Relaxed crystal structures

Ag2HgGeTe4 (I-4), relaxed in r2SCAN+D4:
{"group": "I-4", "cell": {"a": 6.392, "c": 12.483}, "sites": [["Ag", "2a", 0, 0, 0], ["Ag", "2c", 0, 0.5, 0.25], ["Hg", "2d", 0, 0.5, 0.75], ["Ge", "2b", 0, 0, 0.5], ["Te", "8g", 0.2572, 0.267, 0.1195]]}

Ag2HgGeTe4 (I-42m), relaxed in r2SCAN+D4:
{"group": "I-42m", "cell": {"a": 6.345, "c": 12.652}, "sites": [["Ag", "4d", 0, 0.5, 0.25], ["Hg", "2a", 0, 0, 0], ["Ge", "2b", 0, 0, 0.5], ["Te", "8i", 0.267, 0.267, 0.1247]]}

Li2CdGe (F-43m), relaxed in r2SCAN+D4:
{"group": "F-43m", "cell": {"a": 6.415}, "sites": [["Ge", "4a", 0, 0, 0], ["Li", "4b", 0.5, 0.5, 0.5], ["Cd", "4c", 0.25, 0.25, 0.25], ["Li", "4d", 0.75, 0.75, 0.75]]}

ZnGeSb2 (I-42d), relaxed in r2SCAN+D4:
{"group": "I-42d", "cell": {"a": 6.094, "c": 12.112}, "sites": [["Zn", "4a", 0, 0, 0], ["Ge", "4b", 0, 0, 0.5], ["Sb", "8d", 0.2456, 0.25, 0.125]]}

Li2CdGe (P63/mmc), relaxed in r2SCAN+D4:
{"group": "P6_3/mmc", "cell": {"a": 4.537, "c": 8.193}, "sites": [["Cd", "2b", 0, 0, 0.25], ["Ge", "2c", "1/3", "2/3", 0.25], ["Li", "4f", "1/3", "2/3", 0.5788]]}

Li2CdGe (Fm-3m), relaxed in r2SCAN+D4:
{"group": "Fm-3m", "cell": {"a": 6.354}, "sites": [["Ge", "4a", 0, 0, 0], ["Cd", "4b", 0.5, 0.5, 0.5], ["Li", "8c", 0.25, 0.25, 0.25]]}
